Relaxed structures from a DFT study of these cases:
- a parallel bilayer of GaSe in AbbA BccB stacking; sites lettered from the bottom, anions in capitals
- a parallel bilayer of GaSe midway between AbbA BccB and AbbA CaaC stacking; sites lettered from the bottom, anions in capitals

They can include metastable forms, forms that only their symmetry keeps from distorting, and reference structures, such as a clean host or a free molecule. Many lattices were held, and may come from another functional.

A free-standing sheet (4 Ga and 4 Se atoms), relaxed in r2SCAN+rVV10:
8
Lattice="3.2484 -1.8754 0 3.2484 1.8754 0 0 0 27" pbc="T T F"
Se 0 0 7.09
Ga 2.166 0 8.253
Ga 2.166 0 10.685
Se 0 0 11.848
Se 2.166 0 15.152
Ga 4.331 0 16.314
Ga 4.331 0 18.747
Se 2.166 0 19.91

A free-standing sheet (4 Ga and 4 Se atoms), relaxed in r2SCAN+rVV10 with the layers' lateral shift held:
8
Lattice="3.2484 -1.8754 0 3.2484 1.8754 0 0 0 27" pbc="T T F"
Se 6.496 0 7.028
Ga 2.164 0 8.191
Ga 2.168 0 10.624
Se 0 0 11.787
Se 3.248 0 15.213
Ga 5.416 0 16.376
Ga 5.413 0 18.809
Se 3.247 0 19.972

A free-standing sheet (4 Ga and 4 Se atoms), relaxed in rev-vdW-DF2:
8
Lattice="3.2759 -1.8914 0 3.2759 1.8914 0 0 0 27" pbc="T T F"
Se 0 0 7.077
Ga 2.184 0 8.259
Ga 2.184 0 10.711
Se 0 0 11.895
Se 2.184 0 15.106
Ga 4.368 0 16.289
Ga 4.368 0 18.74
Se 2.184 0 19.923

A free-standing sheet (4 Ga and 4 Se atoms), relaxed in rev-vdW-DF2 with the layers' lateral shift held:
8
Lattice="3.2759 -1.8914 0 3.2759 1.8914 0 0 0 27" pbc="T T F"
Se 6.55 0 7.016
Ga 2.182 0 8.198
Ga 2.187 0 10.65
Se 0.001 0 11.834
Se 3.277 0 15.166
Ga 5.463 0 16.35
Ga 5.458 0 18.802
Se 3.274 0 19.984

A free-standing sheet (2 Ga and 2 Se atoms), relaxed in LDA with the lattice free:
4
Lattice="3.2099 -1.8532 0 3.2099 1.8532 0 0 0 19" pbc="T T F"
Se 0 0 7.131
Ga 2.14 0 8.298
Ga 2.14 0 10.702
Se 0 0 11.869

A free-standing sheet (4 Ga and 4 Se atoms), relaxed in LDA:
8
Lattice="3.2099 -1.8532 0 3.2099 1.8532 0 0 0 27" pbc="T T F"
Se 0 0 7.21
Ga 2.14 0 8.377
Ga 2.14 0 10.781
Se 0 0 11.951
Se 2.14 0 15.049
Ga 4.28 0 16.219
Ga 4.28 0 18.623
Se 2.14 0 19.79

A free-standing sheet (4 Ga and 4 Se atoms), relaxed in LDA with the layers' lateral shift held:
8
Lattice="3.2099 -1.8532 0 3.2099 1.8532 0 0 0 27" pbc="T T F"
Se 6.417 0 7.139
Ga 2.138 0 8.306
Ga 2.143 0 10.71
Se 0.001 0 11.88
Se 3.211 0 15.12
Ga 5.353 0 16.29
Ga 5.347 0 18.694
Se 3.208 0 19.861
